Relaxed crystal structures

W3MoS8 (P-6m2), relaxed in HSE06+D3:
{"group": "P-6m2", "cell": {"a": 3.118, "c": 23.842}, "sites": [["W", "1a", 0, 0, 0], ["W", "2h", "1/3", "2/3", 0.2502], ["Mo", "1b", 0, 0, 0.5], ["S", "2g", 0, 0, 0.1847], ["S", "2g", 0, 0, 0.3157], ["S", "2h", "1/3", "2/3", 0.0655], ["S", "2h", "1/3", "2/3", 0.4351]]}

WO3 (Pnma), relaxed in HSE06+D3:
{"group": "Pbnm", "cell": {"a": 3.766, "b": 14.327, "c": 3.709}, "sites": [["W", "4c", 0.036, 0.103, 0.25], ["O", "4c", 0.4971, 0.4336, 0.25], ["O", "4c", 0.5118, 0.0838, 0.25], ["O", "4c", 0.0201, 0.2194, 0.25]]}

WO(PO4)F (Cmcm), relaxed in HSE06+D3:
{"group": "Cmcm", "cell": {"a": 6.315, "b": 12.722, "c": 6.308}, "sites": [["W", "4c", 0, 0.1659, 0.25], ["P", "4c", 0, 0.7492, 0.25], ["O", "4c", 0, 0.0337, 0.25], ["O", "8f", 0, 0.1797, 0.5557], ["O", "8g", 0.1936, 0.6777, 0.25], ["F", "4c", 0, 0.3205, 0.25]]}

WO(PO4)F (P-1), relaxed in HSE06+D3:
{"group": "P-1", "cell": {"a": 5.089, "b": 6.195, "c": 6.627, "alpha": 90.56, "beta": 82.43, "gamma": 93.33}, "sites": [["W", "2i", 0.2487, 0.2507, 0.2619], ["P", "2i", 0.1999, 0.7408, 0.0933], ["O", "2i", 0.3678, 0.2604, 0.4852], ["F", "2i", 0.8993, 0.1911, 0.369], ["O", "2i", 0.1995, 0.5548, 0.2467], ["O", "2i", 0.2778, 0.9469, 0.2068], ["O", "2i", 0.5756, 0.2963, 0.0802], ["O", "2i", 1.0636, 0.2488, -0.0195]]}

WO2(SO4) (P21/c), relaxed in HSE06+D3:
{"group": "P2_1/c", "cell": {"a": 6.816, "b": 7.09, "c": 9.42, "beta": 112.25}, "sites": [["W", "4e", 0.0518, 0.626, 0.7828], ["S", "4e", 0.7138, 0.8641, 0.8923], ["O", "4e", 0.2675, 0.616, 0.9438], ["O", "4e", 0.0496, 0.8754, 0.7232], ["O", "4e", 0.847, 0.7014, 0.8722], ["O", "4e", 0.823, 0.0389, 0.8603], ["O", "4e", 0.7479, 0.8717, 0.0531], ["O", "4e", 0.5028, 0.8512, 0.7874]]}

WO2(SeO4) (P21/c), relaxed in HSE06+D3:
{"group": "P2_1/c", "cell": {"a": 6.984, "b": 7.165, "c": 9.699, "beta": 112.62}, "sites": [["W", "4e", 0.0502, 0.6265, 0.7822], ["Se", "4e", 0.7082, 0.8653, 0.8916], ["O", "4e", 0.2683, 0.6168, 0.9351], ["O", "4e", 0.0393, 0.8741, 0.7258], ["O", "4e", 0.856, 0.6856, 0.8769], ["O", "4e", 0.8367, 0.0545, 0.8654], ["O", "4e", 0.7382, 0.8733, 0.0646], ["O", "4e", 0.4818, 0.8544, 0.7688]]}

WO(PO4)F (P21/c), relaxed in HSE06+D3:
{"group": "P2_1/c", "cell": {"a": 6.851, "b": 7.178, "c": 9.587, "beta": 114.02}, "sites": [["W", "4e", 0.0362, 0.6177, 0.7834], ["P", "4e", 0.7285, 0.8757, 0.8966], ["O", "4e", 0.2528, 0.626, 0.9493], ["O", "4e", 0.04, 0.871, 0.7186], ["O", "4e", 0.8254, 0.7015, 0.8569], ["O", "4e", 0.8118, 0.0479, 0.8442], ["O", "4e", 0.7551, 0.8841, 0.0574], ["F", "4e", 0.4911, 0.8655, 0.7932]]}

WO2(SO4) (P21/c), relaxed in HSE06+D3:
{"group": "P2_1/c", "cell": {"a": 7.205, "b": 7.156, "c": 7.942, "beta": 102.07}, "sites": [["W", "4e", -0.0082, 0.262, 0.2901], ["S", "4e", 0.3649, 0.4899, 0.2405], ["O", "4e", 0.93, 0.5029, 0.2479], ["O", "4e", -0.0084, 0.2438, 0.5056], ["O", "4e", 0.2544, 0.3293, 0.3079], ["O", "4e", 0.2577, 0.6635, 0.2945], ["O", "4e", 0.5522, 0.4921, 0.3377], ["O", "4e", 0.3284, 0.4819, 0.0588]]}

W2O5(SO4) (P21/c), relaxed in HSE06+D3:
{"group": "P2_1/c", "cell": {"a": 10.943, "b": 7.241, "c": 7.846, "beta": 102.98}, "sites": [["W", "4e", 0.1676, 0.2608, 0.0101], ["W", "4e", 0.1747, 0.762, 0.0892], ["S", "4e", 0.4117, 0.4932, 0.207], ["O", "4e", 0.1288, 0.5027, 0.0246], ["O", "4e", 0.2114, 0.0041, 0.0753], ["O", "4e", 0.1668, 0.2421, 0.7902], ["O", "4e", 0.1748, 0.7404, 0.3088], ["O", "4e", 0.3406, 0.3325, 0.0954], ["O", "4e", 0.3412, 0.6638, 0.1091], ["O", "4e", 0.5361, 0.4961, 0.1857], ["O", "4e", 0.3862, 0.4854, 0.3756], ["O", "4e", -0.0018, 0.1959, 0.9897]]}

W3O8(SO4) (P21/c), relaxed in HSE06+D3:
{"group": "P2_1/c", "cell": {"a": 14.403, "b": 7.293, "c": 7.795, "beta": 95.41}, "sites": [["W", "4e", 0.2529, 0.2638, 0.8391], ["W", "4e", 0.2576, 0.7649, 0.7683], ["W", "4e", 0.9982, 0.2394, 0.7868], ["S", "4e", 0.4337, 0.4957, 0.7522], ["O", "4e", 0.2238, 0.5023, 0.8115], ["O", "4e", 0.2844, 0.0043, 0.7939], ["O", "4e", 0.2529, 0.2404, 0.0604], ["O", "4e", 0.2577, 0.7399, 0.5469], ["O", "4e", 0.3816, 0.3339, 0.8317], ["O", "4e", 0.381, 0.6637, 0.8213], ["O", "4e", 0.5263, 0.4988, 0.8286], ["O", "4e", 0.4144, 0.4895, 0.5712], ["O", "4e", 0.1268, 0.1985, 0.7838], ["O", "4e", 0.1291, 0.8005, 0.7708], ["O", "4e", 0.0256, 0.4955, 0.7299], ["O", "4e", 0.9977, 0.2738, 0.0071]]}

W3O8(SO4) (P1), relaxed in HSE06+D3:
{"group": "P1", "cell": {"a": 14.41, "b": 5.358, "c": 5.325, "alpha": 87.05, "beta": 94.32, "gamma": 94.27}, "sites": [["W", "1a", 0, 0.04, 0.018], ["W", "1a", 0.0001, 0.5428, 0.5097], ["W", "1a", 0.2516, 0.0853, 0.0628], ["W", "1a", 0.2586, 0.5885, 0.5586], ["W", "1a", 0.7409, 0.9951, 0.9643], ["W", "1a", 0.7485, 0.4953, 0.4669], ["S", "1a", 0.4323, 0.242, 0.7502], ["S", "1a", 0.5652, 0.7433, 0.2501], ["O", "1a", 0.0253, 0.2775, 0.7783], ["O", "1a", 0.9745, 0.7211, 0.22], ["O", "1a", 1.0006, 0.2279, 0.276], ["O", "1a", -0.001, 0.778, 0.7231], ["O", "1a", 0.1266, -0.0378, 0.0694], ["O", "1a", 0.8708, 1.0261, 0.9324], ["O", "1a", 0.1291, 0.5657, 0.4752], ["O", "1a", 0.8734, 0.4212, 0.5307], ["O", "1a", 0.2236, 0.3029, 0.8074], ["O", "1a", 0.777, 0.7106, 0.2118], ["O", "1a", 0.2831, 0.7848, 0.2847], ["O", "1a", 0.7153, 0.2029, 0.6986], ["O", "1a", 0.2536, 0.2825, 0.3138], ["O", "1a", 0.745, 0.7072, 0.7032], ["O", "1a", 0.2554, 0.8113, 0.7837], ["O", "1a", 0.7423, 0.2045, 0.2044], ["O", "1a", 0.3816, 0.1544, 0.9892], ["O", "1a", 0.6195, 0.8379, 0.013], ["O", "1a", 0.3802, 0.4814, 0.6587], ["O", "1a", 0.6178, 0.5097, 0.3412], ["O", "1a", 0.5253, 0.3215, 0.8234], ["O", "1a", 0.4731, 0.6667, 0.1642], ["O", "1a", 0.4119, 0.0616, 0.5659], ["O", "1a", 0.5832, 0.9273, 0.4321]]}

W3O8(SO4) (P21), relaxed in HSE06+D3:
{"group": "P2_1", "cell": {"a": 11.528, "b": 7.141, "c": 5.506, "beta": 110.5}, "sites": [["W", "2a", 0.9706, 0.2486, 0.9553], ["W", "2a", 0.2061, 0.2397, 0.6689], ["W", "2a", 0.2723, 0.739, 0.7417], ["S", "2a", 0.4031, 0.4452, 0.4661], ["O", "2a", 0.1897, 0.4918, 0.6963], ["O", "2a", 0.284, -0.0046, 0.717], ["O", "2a", 0.0998, 0.2045, 0.3626], ["O", "2a", 0.3975, 0.698, 1.0018], ["O", "2a", 0.3673, 0.3109, 0.6454], ["O", "2a", 0.3367, 0.6319, 0.4909], ["O", "2a", 0.3462, 0.3791, 0.2072], ["O", "2a", 0.5322, 0.4764, 0.5668], ["O", "2a", 0.1256, 0.1817, 0.885], ["O", "2a", 0.1491, 0.7839, 0.9067], ["O", "2a", 0.0419, 0.4858, 1.0335], ["O", "2a", 0.8862, 0.286, 0.633]]}
